Relaxed surfaces of MnPd5Cd4 (P4/mmm)

Miller indices refer to the conventional cell with roughly a = 3.0 Å, c = 18.1 Å. A slab's termination, or an adsorbate's site, needn't be the most stable one. Unless it was free, the lattice is the bulk crystal's, which may come from another functional.

A (105) slab with H added as an adsorbate (32 Cd, 1 H, 8 Mn and 40 Pd atoms, net moment 0.1 μB), relaxed in RPBE with the first 40 atoms held:
81
Lattice="6.1151 0 0 0 24.2139 0 0 0 21.7665" pbc="T T F"
Cd 0 12.734 5.806
Cd 3.058 12.734 5.806
Cd 0 2.929 5.947
Cd 3.058 2.929 5.947
Cd 0 7.833 5.878
Cd 3.058 7.833 5.878
Cd 0 17.661 5.915
Cd 3.058 17.661 5.915
Pd 1.529 15.19 6.072
Pd 4.586 15.19 6.072
Pd 1.529 5.388 6.223
Pd 4.586 5.388 6.223
Pd 1.529 10.291 6.15
Pd 4.586 10.291 6.15
Pd 1.529 0.429 6.29
Pd 4.586 0.429 6.29
Mn 0 22.381 6.273
Mn 3.058 22.381 6.273
Pd 1.529 20.135 6.366
Pd 4.586 20.135 6.366
Pd 1.529 8.287 8.336
Pd 4.586 8.287 8.336
Pd 1.529 13.175 8.27
Pd 4.586 13.175 8.27
Pd 1.529 3.384 8.409
Pd 4.586 3.384 8.409
Cd 0 15.645 8.382
Cd 3.058 15.645 8.382
Cd 0 5.871 8.532
Cd 3.058 5.871 8.532
Cd 0 10.765 8.462
Cd 3.058 10.765 8.462
Pd 1.529 18.101 8.481
Pd 4.586 18.101 8.481
Pd 1.529 22.637 8.485
Pd 4.586 22.637 8.485
Cd 0 0.961 8.597
Cd 3.058 0.961 8.597
Mn 0 20.375 8.555
Mn 3.058 20.375 8.555
Cd 0 8.709 10.734
Cd 3.058 8.712 10.729
Cd 0 13.619 10.666
Cd 3.058 13.619 10.684
Mn 0 18.42 10.714
Mn 3.058 18.427 10.71
Cd 0 3.819 10.803
Cd 3.058 3.819 10.802
Pd 1.534 16.163 10.779
Pd 4.581 16.163 10.779
Pd 1.529 20.698 10.783
Pd 4.586 20.698 10.783
Pd 1.529 6.299 10.929
Pd 4.586 6.299 10.929
Pd 1.525 11.203 10.853
Pd 4.59 11.203 10.853
Cd 0 23.154 10.886
Cd 3.058 23.155 10.887
Pd 1.529 1.411 10.991
Pd 4.586 1.411 10.991
Pd 1.532 18.668 12.9
Pd 4.583 18.668 12.9
Pd 1.534 9.176 13.044
Pd 4.581 9.176 13.044
Pd 1.538 14.129 13.036
Pd 4.577 14.129 13.036
Mn 0 16.433 13.002
Mn 3.058 16.42 12.999
Pd 1.53 4.296 13.117
Pd 4.585 4.296 13.117
Pd 1.528 23.618 13.197
Pd 4.587 23.618 13.197
Cd 0 11.598 13.306
Cd 3.058 11.624 13.329
Cd 0 6.743 13.401
Cd 3.058 6.745 13.4
Cd 0 21.143 13.351
Cd 3.058 21.146 13.35
Cd 0 1.859 13.464
Cd 3.058 1.858 13.463
H 0 14.581 13.864

A (105) slab with H added as an adsorbate (32 Cd, 1 H, 8 Mn and 40 Pd atoms), relaxed in RPBE with the first 40 atoms held:
81
Lattice="6.1151 0 0 0 24.2139 0 0 0 21.7665" pbc="T T F"
Cd 0 12.734 5.806
Cd 3.058 12.734 5.806
Cd 0 2.929 5.947
Cd 3.058 2.929 5.947
Cd 0 7.833 5.878
Cd 3.058 7.833 5.878
Cd 0 17.661 5.915
Cd 3.058 17.661 5.915
Pd 1.529 15.19 6.072
Pd 4.586 15.19 6.072
Pd 1.529 5.388 6.223
Pd 4.586 5.388 6.223
Pd 1.529 10.291 6.15
Pd 4.586 10.291 6.15
Pd 1.529 0.429 6.29
Pd 4.586 0.429 6.29
Mn 0 22.381 6.273
Mn 3.058 22.381 6.273
Pd 1.529 20.135 6.366
Pd 4.586 20.135 6.366
Pd 1.529 8.287 8.336
Pd 4.586 8.287 8.336
Pd 1.529 13.175 8.27
Pd 4.586 13.175 8.27
Pd 1.529 3.384 8.409
Pd 4.586 3.384 8.409
Cd 0 15.645 8.382
Cd 3.058 15.645 8.382
Cd 0 5.871 8.532
Cd 3.058 5.871 8.532
Cd 0 10.765 8.462
Cd 3.058 10.765 8.462
Pd 1.529 18.101 8.481
Pd 4.586 18.101 8.481
Pd 1.529 22.637 8.485
Pd 4.586 22.637 8.485
Cd 0 0.961 8.597
Cd 3.058 0.961 8.597
Mn 0 20.375 8.555
Mn 3.058 20.375 8.555
Cd 0 8.699 10.735
Cd 3.058 8.699 10.735
Cd 3.062 13.598 10.664
Cd 6.11 13.598 10.664
Mn 0.001 18.399 10.705
Mn 3.056 18.399 10.705
Cd 0 3.809 10.803
Cd 3.057 3.809 10.803
Pd 1.529 16.126 10.756
Pd 4.586 16.151 10.815
Pd 1.529 20.666 10.815
Pd 4.586 20.682 10.779
Pd 1.529 6.287 10.93
Pd 4.586 6.286 10.931
Pd 1.529 11.18 10.857
Pd 4.586 11.184 10.858
Cd 0.002 23.141 10.882
Cd 3.056 23.141 10.882
Pd 1.529 1.4 10.994
Pd 4.586 1.401 10.993
Pd 1.529 18.721 12.927
Pd 4.586 18.685 12.882
Pd 1.529 9.188 13.047
Pd 4.586 9.186 13.048
Pd 1.529 14.113 12.953
Pd 4.586 14.166 12.975
Mn 0.033 16.417 12.995
Mn 3.024 16.417 12.995
Pd 1.529 4.298 13.117
Pd 4.586 4.298 13.116
Pd 1.529 23.632 13.195
Pd 4.586 23.627 13.19
Cd 3.061 11.643 13.326
Cd 6.112 11.644 13.326
Cd 0 6.749 13.402
Cd 3.057 6.749 13.402
Cd 3.062 21.168 13.356
Cd 6.11 21.168 13.356
Cd -0.001 1.865 13.467
Cd 3.058 1.865 13.467
H 1.528 17.323 13.987

A (105) slab with H added as an adsorbate (32 Cd, 1 H, 8 Mn and 40 Pd atoms, net moment 0.3 μB), relaxed in RPBE with the first 40 atoms held:
81
Lattice="6.1151 0 0 0 24.2139 0 0 0 21.7665" pbc="T T F"
Cd 0 12.734 5.806
Cd 3.058 12.734 5.806
Cd 0 2.929 5.947
Cd 3.058 2.929 5.947
Cd 0 7.833 5.878
Cd 3.058 7.833 5.878
Cd 0 17.661 5.915
Cd 3.058 17.661 5.915
Pd 1.529 15.19 6.072
Pd 4.586 15.19 6.072
Pd 1.529 5.388 6.223
Pd 4.586 5.388 6.223
Pd 1.529 10.291 6.15
Pd 4.586 10.291 6.15
Pd 1.529 0.429 6.29
Pd 4.586 0.429 6.29
Mn 0 22.381 6.273
Mn 3.058 22.381 6.273
Pd 1.529 20.135 6.366
Pd 4.586 20.135 6.366
Pd 1.529 8.287 8.336
Pd 4.586 8.287 8.336
Pd 1.529 13.175 8.27
Pd 4.586 13.175 8.27
Pd 1.529 3.384 8.409
Pd 4.586 3.384 8.409
Cd 0 15.645 8.382
Cd 3.058 15.645 8.382
Cd 0 5.871 8.532
Cd 3.058 5.871 8.532
Cd 0 10.765 8.462
Cd 3.058 10.765 8.462
Pd 1.529 18.101 8.481
Pd 4.586 18.101 8.481
Pd 1.529 22.637 8.485
Pd 4.586 22.637 8.485
Cd 0 0.961 8.597
Cd 3.058 0.961 8.597
Mn 0 20.375 8.555
Mn 3.058 20.375 8.555
Cd 0 8.681 10.731
Cd 3.058 8.681 10.732
Cd 0 13.586 10.664
Cd 3.058 13.58 10.658
Mn 0 18.396 10.693
Mn 3.058 18.403 10.737
Cd 0 3.792 10.801
Cd 3.058 3.794 10.8
Pd 1.53 16.13 10.777
Pd 4.586 16.13 10.777
Pd 1.529 20.666 10.784
Pd 4.586 20.666 10.784
Pd 1.529 6.268 10.936
Pd 4.586 6.268 10.936
Pd 1.529 11.163 10.863
Pd 4.587 11.163 10.863
Cd 0 23.13 10.885
Cd 3.058 23.129 10.883
Pd 1.53 1.385 11
Pd 4.585 1.385 11
Pd 1.49 18.654 12.942
Pd 4.626 18.654 12.942
Pd 1.527 9.145 13.045
Pd 4.588 9.145 13.045
Pd 1.533 14.106 12.965
Pd 4.582 14.106 12.965
Mn 0 16.343 13
Mn 3.058 16.383 12.978
Pd 1.53 4.259 13.115
Pd 4.585 4.259 13.115
Pd 1.534 23.593 13.196
Pd 4.581 23.593 13.196
Cd 0 11.608 13.33
Cd 3.058 11.599 13.332
Cd 3.058 21.108 13.342
Cd 0 6.709 13.404
Cd 3.058 6.711 13.405
Cd 0 21.148 13.356
Cd 0 1.826 13.471
Cd 3.058 1.829 13.473
H 0 18.061 13.9

A (105) slab (32 Cd, 8 Mn and 40 Pd atoms), relaxed in RPBE with the first 40 atoms held:
80
Lattice="6.1151 0 0 0 24.2139 0 0 0 21.7665" pbc="T T F"
Cd 0 12.734 5.806
Cd 3.058 12.734 5.806
Cd 0 2.929 5.947
Cd 3.058 2.929 5.947
Cd 0 7.833 5.878
Cd 3.058 7.833 5.878
Cd 0 17.661 5.915
Cd 3.058 17.661 5.915
Pd 1.529 15.19 6.072
Pd 4.586 15.19 6.072
Pd 1.529 5.388 6.223
Pd 4.586 5.388 6.223
Pd 1.529 10.291 6.15
Pd 4.586 10.291 6.15
Pd 1.529 0.429 6.29
Pd 4.586 0.429 6.29
Mn 0 22.381 6.273
Mn 3.058 22.381 6.273
Pd 1.529 20.135 6.366
Pd 4.586 20.135 6.366
Pd 1.529 8.287 8.336
Pd 4.586 8.287 8.336
Pd 1.529 13.175 8.27
Pd 4.586 13.175 8.27
Pd 1.529 3.384 8.409
Pd 4.586 3.384 8.409
Cd 0 15.645 8.382
Cd 3.058 15.645 8.382
Cd 0 5.871 8.532
Cd 3.058 5.871 8.532
Cd 0 10.765 8.462
Cd 3.058 10.765 8.462
Pd 1.529 18.101 8.481
Pd 4.586 18.101 8.481
Pd 1.529 22.637 8.485
Pd 4.586 22.637 8.485
Cd 0 0.961 8.597
Cd 3.058 0.961 8.597
Mn 0 20.375 8.555
Mn 3.058 20.375 8.555
Cd 0 8.696 10.733
Cd 3.057 8.696 10.733
Cd 0 13.599 10.664
Cd 3.057 13.598 10.664
Mn 0.001 18.401 10.71
Mn 3.057 18.401 10.71
Cd 0 3.804 10.802
Cd 3.058 3.804 10.802
Pd 1.529 16.133 10.773
Pd 4.586 16.143 10.787
Pd 1.529 20.677 10.791
Pd 4.586 20.677 10.785
Pd 1.529 6.282 10.93
Pd 4.586 6.282 10.93
Pd 1.529 11.18 10.859
Pd 4.586 11.18 10.857
Cd 0 23.135 10.885
Cd 3.058 23.135 10.885
Pd 1.529 1.393 10.993
Pd 4.586 1.394 10.994
Pd 4.586 18.65 12.901
Pd 1.529 18.657 12.903
Pd 1.529 9.18 13.044
Pd 4.586 9.181 13.043
Pd 1.529 14.13 12.977
Pd 4.586 14.139 12.967
Mn 0.009 16.398 12.988
Mn 3.048 16.398 12.988
Pd 1.529 4.285 13.115
Pd 4.586 4.284 13.116
Pd 1.529 23.602 13.193
Pd 4.586 23.602 13.196
Cd -0.001 11.637 13.328
Cd 3.058 11.637 13.328
Cd 0 6.739 13.399
Cd 3.058 6.739 13.399
Cd 3.059 21.13 13.358
Cd 6.113 21.13 13.358
Cd 0 1.845 13.466
Cd 3.057 1.845 13.466
